Relaxed structures from a DFT study of interstitial Cl in amorphous InGaZnO4

They can include metastable forms and reference structures, such as a clean host or a free molecule. Learned potentials proposed many of the starting structures, and made any amorphous part.

A periodic cell (ClGa24In24O96Zn24, charge -1), relaxed in r2SCAN:
169
Lattice="12.855 0 0 0 12.855 0 0 0 12.855" pbc="T T T"
O 6.65 10.107 0.105
O 5.443 7.576 0.176
O 0.897 7.801 0.391
O 11.267 8.646 0.385
O 3.061 10.032 0.439
O 8.264 7.534 0.531
In 2.925 7.975 0.485
Zn 4.783 10.872 0.871
O 0.846 4.019 0.96
O 0.251 10.987 1.018
In 7.973 11.598 1.01
Ga 5.862 0.811 1.08
Zn 8.038 3.401 1.142
Zn 11.255 10.466 1.177
In 5.13 5.82 1.338
Ga 6.66 8.575 1.371
Zn 0.747 0.441 1.467
Ga 10.372 1.071 1.516
In 11.699 4.173 1.469
Zn 2.461 3.091 1.558
O 11.184 6.107 1.592
Zn 12.442 7.483 1.745
O 4.37 1.746 1.779
O 9.923 2.899 1.776
O 6.676 4.606 1.926
Zn 9.434 6.761 1.927
O 6.099 12.098 2.042
O 7.022 1.964 2.084
O 2.322 12.206 2.091
O 3.484 6.941 2.162
O 5.203 9.501 2.266
O 11.892 0.548 2.379
O 7.839 9.855 2.395
O 9.142 12.826 2.387
O 3.75 4.321 2.544
O 6.296 7.117 2.829
In 1.367 10.53 2.809
O 1.621 1.843 2.87
In 5.525 3.126 3.037
O 10.595 10.517 3.045
O 0.307 8.593 3.184
In 3.323 0.669 3.31
O 8.923 5.284 3.294
Zn 7.992 0.999 3.548
Ga 2.993 5.67 3.476
O 9.899 7.883 3.51
O 11.847 3.844 3.598
Zn 4.592 8.18 3.58
Ga 9.131 9.53 3.647
Ga 7.138 5.681 3.704
O 1.209 6.07 3.716
In 6.207 10.829 3.701
Zn 9.971 3.118 3.875
O 2.743 9.34 3.872
Zn 10.978 12.347 3.862
Zn 11.793 9.435 4.226
In 0.122 1.918 4.333
Ga 1.679 7.867 4.334
O 12.849 11.213 4.338
O 4.357 12.054 4.463
O 4.438 2.079 4.566
O 8.259 2.595 4.592
O 6.038 4.492 4.633
Ga 0.055 4.951 4.644
O 10.961 1.476 4.655
O 3.515 6.867 4.82
O 7.093 12.58 4.771
In 9.832 6.308 4.902
O 5.401 9.411 5.048
O 8.161 9.971 5.157
O 1.123 3.6 5.29
Zn 3.679 10.388 5.316
O 7.764 6.713 5.371
O 11.764 5.998 5.604
In 5.448 0.6 5.655
O 10.183 11.969 5.773
O 0.92 0.663 5.868
Zn 4.795 3.662 5.865
O 11.026 8.943 5.895
Ga 0.587 11.746 6.002
O 1.165 7.999 6.075
Zn 8.256 11.777 6.12
In 6.936 8.516 6.155
O 2.126 10.847 6.386
Zn 10.628 0.999 6.49
O 9.375 4.87 6.506
In 7.93 3.063 6.562
Zn 12.26 7.66 6.721
O 3.494 4.673 6.772
Ga 10.688 10.508 6.8
O 5.755 2.247 6.944
Ga 1.87 3.782 6.993
In 3.898 6.72 7.02
Ga 7.76 5.85 7.163
O 3.769 8.877 7.246
Ga 1.936 9.236 7.207
O 5.987 6.862 7.333
O 9.062 1.64 7.416
O 12.304 11.181 7.389
Zn 11.189 5.125 7.545
O 11.906 1.868 7.635
Cl 4.435 12.316 7.602
O 0.479 4.71 7.726
Zn 0.85 1.143 7.866
O 2.493 2.268 7.859
O 6.942 9.547 7.948
O 7.844 12.193 7.915
O 7.249 4.324 8.108
O 8.517 7.188 8.148
O 11.614 6.91 8.318
O 9.824 10.062 8.347
In 4.443 2.085 8.643
In 5.051 9.923 8.641
O 2.597 6.889 8.708
O 0.894 9.108 8.677
Ga 8.488 0.837 8.991
Ga 8.122 10.718 9.076
Ga 11.321 2.554 9.207
Zn 6.933 7.516 9.182
In 10.089 8.055 9.166
O 0.97 12.566 9.264
O 11.043 4.392 9.387
In 0.931 5.841 9.357
In 12.528 10.622 9.487
O 6.888 1.683 9.72
Zn 2.758 12.097 9.703
O 3.427 10.36 9.791
O 9.812 1.851 9.99
O 4.767 3.62 9.985
In 2.461 8.577 10.036
O 6.302 11.073 10.011
O 5.422 8.284 10.138
O 4.072 0.709 10.233
O 12.838 2.135 10.203
In 6.867 3.861 10.157
O 8.742 12.207 10.266
O 8.315 9.127 10.402
O 6.679 5.99 10.642
O 11.3 9.093 10.575
O 1.847 4.447 10.682
In 6.191 0.046 10.926
Ga 11.108 5.448 10.931
O 11.762 12.031 10.876
Ga 0.264 0.445 10.978
O 12.63 6.534 10.978
O 9.753 6.688 11.058
Zn 6.489 9.525 11.216
O 0.942 9.675 11.243
Ga 3.516 4.032 11.284
Ga 5.051 6.808 11.338
O 3.215 7.286 11.423
Ga 10.063 12.353 11.507
Zn 9.744 2.72 11.724
O 1.976 12.392 11.692
Ga 12.571 8.271 11.84
In 0.585 3.254 11.896
Ga 3.317 0.813 11.997
O 8.159 3.944 12.011
Zn 8.141 6.024 11.974
O 11.288 4.011 12.135
In 9.551 8.824 12.074
O 4.568 5.142 12.279
O 2.923 2.566 12.354
O 10.143 0.989 12.573
Ga 1.566 10.801 12.583
O 7.245 0.433 12.671
O 0.312 1.285 12.66
O 4.702 12.686 12.661
O 9.712 10.959 12.789

A periodic cell (ClGa24In24O96Zn24, charge -1), relaxed in HSE06:
169
Lattice="12.855 0 0 0 12.855 0 0 0 12.855" pbc="T T T"
O 6.646 10.103 0.102
O 5.472 7.563 0.176
O 0.882 7.753 0.357
O 11.273 8.652 0.365
O 3.063 10.008 0.437
O 8.278 7.549 0.52
In 2.889 7.964 0.478
Zn 4.788 10.855 0.861
O 0.814 3.988 0.964
O 0.27 10.937 1.025
In 7.959 11.585 1.004
Ga 5.86 0.798 1.087
Zn 8.024 3.41 1.154
Zn 11.253 10.481 1.174
In 5.125 5.831 1.332
Ga 6.662 8.578 1.366
Zn 0.721 0.438 1.484
Ga 10.33 1.046 1.484
In 11.68 4.181 1.47
Zn 2.434 3.086 1.577
O 11.187 6.107 1.635
Zn 12.443 7.492 1.732
O 4.364 1.728 1.789
O 9.93 2.885 1.772
O 6.638 4.599 1.924
Zn 9.437 6.789 1.933
O 6.094 12.089 2.047
O 6.995 1.974 2.088
O 3.476 6.939 2.138
O 2.299 12.204 2.106
O 11.833 0.45 2.297
O 5.215 9.502 2.269
O 7.836 9.853 2.394
O 9.09 12.831 2.359
O 3.726 4.323 2.553
O 6.274 7.108 2.827
In 1.359 10.533 2.824
O 1.614 1.824 2.903
In 5.49 3.128 3.026
O 10.586 10.516 3.046
O 0.313 8.595 3.184
In 3.33 0.654 3.299
O 8.886 5.322 3.268
Zn 7.956 0.995 3.542
Ga 2.983 5.688 3.464
O 9.894 7.894 3.537
O 11.869 3.832 3.594
Zn 4.589 8.187 3.574
Ga 7.114 5.681 3.7
O 1.206 6.078 3.723
Ga 9.123 9.538 3.652
In 6.206 10.828 3.7
Zn 10.047 3.024 3.876
O 2.733 9.342 3.869
Zn 11.029 12.335 3.863
Zn 11.786 9.434 4.21
Ga 1.676 7.873 4.342
In 0.204 1.939 4.42
O 0.003 11.22 4.354
O 4.347 12.061 4.464
O 4.437 2.071 4.56
O 8.341 2.556 4.612
O 6.062 4.455 4.629
Ga 0.041 4.966 4.634
O 11.071 1.435 4.656
O 3.509 6.874 4.809
O 7.062 12.585 4.779
In 9.806 6.287 4.881
O 5.405 9.416 5.044
O 8.143 9.979 5.151
O 1.117 3.64 5.325
Zn 3.678 10.391 5.307
O 7.751 6.725 5.375
O 11.734 5.992 5.589
In 5.423 0.599 5.662
O 10.181 11.976 5.781
O 0.965 0.647 5.91
Zn 4.806 3.656 5.871
O 11.046 8.982 5.891
Ga 0.595 11.738 6.024
O 1.166 7.99 6.083
Zn 8.252 11.793 6.113
In 6.932 8.527 6.155
O 2.123 10.825 6.384
Zn 10.641 0.997 6.494
O 9.352 4.877 6.494
In 7.957 3.069 6.553
Zn 12.242 7.664 6.704
O 3.506 4.695 6.759
Ga 10.695 10.525 6.806
O 5.732 2.232 6.957
Ga 1.883 3.825 7.016
In 3.899 6.73 7.014
Ga 7.755 5.854 7.154
Ga 1.944 9.222 7.209
O 5.975 6.866 7.319
O 3.774 8.873 7.255
O 9.067 1.642 7.409
O 12.304 11.195 7.413
O 11.921 1.884 7.631
Zn 11.172 5.167 7.558
Cl 4.423 12.311 7.601
O 0.512 4.763 7.761
Zn 0.863 1.156 7.891
O 2.495 2.308 7.881
O 6.93 9.556 7.941
O 7.833 12.21 7.91
O 7.243 4.317 8.088
O 8.485 7.177 8.168
O 11.529 6.956 8.283
O 9.795 10.067 8.322
In 5.059 9.924 8.647
In 4.433 2.084 8.65
O 2.631 6.897 8.726
O 0.921 9.125 8.688
Ga 8.488 0.846 8.986
Ga 8.117 10.738 9.063
Ga 11.324 2.561 9.198
Zn 6.881 7.476 9.162
In 10.048 8.086 9.159
O 0.983 12.572 9.281
O 11.039 4.394 9.371
In 1.021 5.815 9.408
In 12.544 10.619 9.497
O 6.902 1.685 9.738
Zn 2.77 12.093 9.72
O 3.442 10.357 9.785
O 9.809 1.874 9.968
O 4.774 3.595 10.004
In 2.475 8.591 10.039
O 6.311 11.088 10.011
In 6.867 3.857 10.142
O 5.43 8.289 10.148
O 4.08 0.712 10.238
O 12.821 2.133 10.217
O 8.764 12.215 10.243
O 8.341 9.15 10.409
O 6.661 5.974 10.637
O 11.307 9.098 10.555
O 1.864 4.418 10.726
In 6.191 0.054 10.927
Ga 11.118 5.46 10.897
O 12.64 6.541 10.927
O 11.769 12.026 10.874
Ga 0.267 0.44 10.977
O 9.765 6.695 11.055
Zn 6.522 9.533 11.203
O 0.953 9.667 11.248
Ga 3.538 4.003 11.316
Ga 5.052 6.816 11.348
O 3.223 7.308 11.425
Ga 10.066 12.346 11.497
Zn 9.743 2.735 11.704
O 1.991 12.375 11.698
Ga 12.568 8.271 11.816
In 0.569 3.243 11.905
Zn 8.146 6.03 11.948
Ga 3.318 0.803 12.005
O 8.15 3.946 12.004
O 11.294 4.035 12.123
In 9.564 8.826 12.069
O 4.553 5.156 12.285
O 2.946 2.551 12.379
O 10.133 0.995 12.542
O 0.355 1.276 12.649
Ga 1.576 10.792 12.59
O 7.232 0.414 12.674
O 4.705 12.686 12.661
O 9.706 10.963 12.784
